Relaxed surfaces of CsTe2La7As2Al4Ge4 (R-3m)

Miller indices refer to the conventional cell with roughly a = 4.3 Å, c = 103.3 Å. A slab's termination, or an adsorbate's site, needn't be the most stable one. Unless it was free, the lattice is the bulk crystal's, which may come from another functional.

A (0001) slab (8 Al, 4 As, 2 Cs, 8 Ge, 14 La and 4 Te atoms), relaxed in r2SCAN+rVV10:
40
Lattice="4.3273 0 0 0 7.495 0 0 0 50.8163" pbc="T T F"
Cs 0 0.01 8.537
Te 0 4.94 10.913
Te 2.164 1.304 10.954
La 0 2.51 12.925
La 2.164 6.23 12.859
As 2.164 3.752 14.699
As 0 7.486 14.682
La 2.164 1.242 16.43
La 0 5.001 16.438
Ge 0 2.497 18.559
Ge 2.164 6.245 18.564
Al 2.164 3.746 18.871
Al 0 7.494 18.871
La 2.164 1.25 20.982
La 0 4.997 20.981
Al 0 2.499 23.089
Al 2.164 6.246 23.089
Ge 2.164 3.747 23.308
Ge 0 7.494 23.308
La 2.164 1.249 25.408
La 0 4.997 25.408
Ge 0 2.499 27.508
Ge 2.164 6.247 27.509
Al 2.164 3.747 27.727
Al 0 7.494 27.727
La 2.164 1.248 29.834
La 0 4.996 29.835
Al 0 2.499 31.946
Al 2.164 6.247 31.946
Ge 0 0.001 32.258
Ge 2.164 3.748 32.252
La 2.164 1.257 34.386
La 0 4.992 34.378
As 0 2.507 36.134
As 2.164 6.241 36.117
La 0 7.483 37.892
La 2.164 3.763 37.957
Te 2.164 1.194 39.863
Te 0 5.053 39.904
Cs 0 2.488 42.28

A (0001) slab with Cs2La2Te4 beyond the crystal's formula (8 Al, 4 As, 4 Cs, 8 Ge, 16 La and 8 Te atoms), relaxed in r2SCAN+rVV10:
48
Lattice="4.3273 0 0 0 7.495 0 0 0 60.2584" pbc="T T F"
La 0 7.321 8.683
Te 2.164 1.517 9.886
Te 0 4.894 10.166
Cs 0 2.457 12.929
Cs 2.164 6.288 12.885
Te 2.164 3.748 15.649
Te 0 7.491 15.677
La 2.164 1.251 17.622
La 0 4.992 17.617
As 0 2.498 19.415
As 2.164 6.243 19.41
La 2.164 3.748 21.158
La 0 7.493 21.157
Ge 2.164 1.248 23.284
Ge 0 4.996 23.286
Al 0 2.497 23.592
Al 2.164 6.245 23.591
La 0 0 25.704
La 2.164 3.748 25.704
Al 2.164 1.25 27.812
Al 0 4.997 27.812
Ge 0 2.497 28.029
Ge 2.164 6.245 28.029
La 0 0 30.129
La 2.164 3.747 30.129
Ge 2.164 1.25 32.23
Ge 0 4.998 32.23
Al 0 2.498 32.447
Al 2.164 6.245 32.446
La 0 0 34.554
La 2.164 3.747 34.555
Al 2.164 1.251 36.667
Al 0 4.997 36.668
Ge 0 2.499 36.975
Ge 2.164 6.247 36.972
La 0 0 39.1
La 2.164 3.75 39.101
As 2.164 1.25 40.843
As 0 5 40.848
La 0 2.496 42.636
La 2.164 6.251 42.641
Te 0 0 44.61
Te 2.164 3.751 44.582
Cs 2.164 1.29 47.329
Cs 0 4.954 47.373
Te 2.164 6.349 50.093
Te 0 2.231 50.373
La 2.164 3.921 51.576

A (0001) slab with Cs beyond the crystal's formula (4 Al, 2 As, 2 Cs, 4 Ge, 7 La and 2 Te atoms), relaxed in r2SCAN+rVV10:
21
Lattice="4.3273 0 0 -2.1636 3.7475 0 0 0 50.8163" pbc="T T F"
Cs 0 0 8.451
Te 2.164 1.249 10.968
La 0 2.498 13.013
As 0 0 14.716
La 2.164 1.249 16.496
Ge 0 2.498 18.621
Al 0 0 18.865
La 2.164 1.249 20.995
Al 0 2.498 23.108
Ge 0 0 23.297
La 2.164 1.249 25.408
Ge 0 2.498 27.52
Al 0 0 27.709
La 2.164 1.249 29.821
Al 0 2.498 31.951
Ge 0 0 32.195
La 2.164 1.249 34.32
As 0 2.498 36.1
La 0 0 37.803
Te 2.164 1.249 39.848
Cs 0 2.498 42.366

A (0001) slab with Al6As2CsGe6La6Te2 beyond the crystal's formula (10 Al, 4 As, 2 Cs, 10 Ge, 13 La and 4 Te atoms), relaxed in r2SCAN+rVV10:
43
Lattice="4.3273 0 0 -2.1636 3.7475 0 0 0 89.8365" pbc="T T F"
Ge 2.164 1.249 9.685
Al 0 0 10.016
Al 2.164 1.249 12.213
Ge 0 0 13.057
La 0 2.498 14.828
Al 0 0 17.076
Ge 2.164 1.249 17.203
La 0 2.498 19.429
As 0 0 21.179
La 2.164 1.249 22.975
Te 0 2.498 24.927
Cs 0 0 27.693
Te 2.164 1.249 30.458
La 0 2.498 32.41
As 0 0 34.209
La 2.164 1.249 35.952
Ge 0 2.498 38.088
Al 0 0 38.382
La 2.164 1.249 40.499
Al 0 2.498 42.609
Ge 0 0 42.813
La 2.164 1.249 44.918
Ge 0 2.498 47.024
Al 0 0 47.227
La 2.164 1.249 49.338
Al 0 2.498 51.455
Ge 0 0 51.748
La 2.164 1.249 53.885
As 0 2.498 55.628
La 0 0 57.426
Te 2.164 1.249 59.379
Cs 0 2.498 62.143
Te 0 0 64.909
La 2.164 1.249 66.861
As 0 2.498 68.658
La 0 0 70.407
Ge 2.164 1.249 72.633
Al 0 2.498 72.76
La 0 0 75.008
Ge 0 2.498 76.78
Al 2.164 1.249 77.624
Al 0 2.498 79.82
Ge 2.164 1.249 80.152

A (0001) slab with Al4Ge2 beyond the crystal's formula (12 Al, 4 As, 2 Cs, 10 Ge, 14 La and 4 Te atoms), relaxed in r2SCAN+rVV10:
46
Lattice="4.3273 0 0 0 7.495 0 0 0 55.4003" pbc="T T F"
Ge 0 4.102 9.779
Al 0 1.33 10.18
La 2.164 6.399 10.418
Al 2.164 2.972 10.547
Al 0 4.801 12.328
Al 2.164 1.31 12.651
Ge 0 7.43 12.71
Ge 2.164 3.788 13.1
La 2.164 6.313 14.84
La 0 2.469 14.972
Al 0 7.488 17.036
Al 2.164 3.753 17.094
Ge 0 4.989 17.229
Ge 2.164 1.252 17.289
La 0 2.504 19.444
La 2.164 6.242 19.434
As 2.164 3.751 21.193
As 0 7.491 21.179
La 2.164 1.249 22.981
La 0 4.998 22.983
Te 0 2.497 24.933
Te 2.164 6.248 24.936
Cs 0 0 27.7
Cs 2.164 3.748 27.7
Te 2.164 1.247 30.464
Te 0 4.998 30.467
La 0 2.497 32.417
La 2.164 6.246 32.42
As 0 0.004 34.222
As 2.164 3.744 34.207
La 2.164 1.253 35.967
La 0 4.991 35.957
Ge 2.164 6.243 38.111
Ge 0 2.506 38.171
Al 2.164 3.742 38.306
Al 0 0.007 38.364
La 0 5.026 40.428
La 2.164 1.182 40.56
Ge 2.164 3.707 42.301
Ge 0 0.065 42.69
Al 2.164 6.185 42.749
Al 0 2.694 43.072
Al 2.164 4.523 44.853
La 2.164 1.096 44.982
Al 0 6.166 45.22
Ge 0 3.393 45.621

A (0001) slab with Al4As2CsGe4La4Te2 beyond the crystal's formula (8 Al, 4 As, 2 Cs, 8 Ge, 11 La and 4 Te atoms), relaxed in r2SCAN+rVV10:
37
Lattice="4.3273 0 0 -2.1636 3.7475 0 0 0 81.0147" pbc="T T F"
Ge 0 0 9.728
Al 2.164 1.249 10.22
Al 0 0 12.284
Ge 2.164 1.249 13.127
La 0 2.498 14.987
As 0 0 16.768
La 2.164 1.249 18.565
Te 0 2.498 20.52
Cs 0 0 23.286
Te 2.164 1.249 26.051
La 0 2.498 28.002
As 0 0 29.801
La 2.164 1.249 31.544
Ge 0 2.498 33.685
Al 0 0 33.971
La 2.164 1.249 36.091
Al 0 2.498 38.203
Ge 0 0 38.4
La 2.164 1.249 40.507
Ge 0 2.498 42.615
Al 0 0 42.812
La 2.164 1.249 44.924
Al 0 2.498 47.044
Ge 0 0 47.33
La 2.164 1.249 49.47
As 0 2.498 51.213
La 0 0 53.012
Te 2.164 1.249 54.964
Cs 0 2.498 57.729
Te 0 0 60.495
La 2.164 1.249 62.449
As 0 2.498 64.246
La 0 0 66.028
Ge 2.164 1.249 67.887
Al 0 2.498 68.73
Al 2.164 1.249 70.795
Ge 0 2.498 71.287
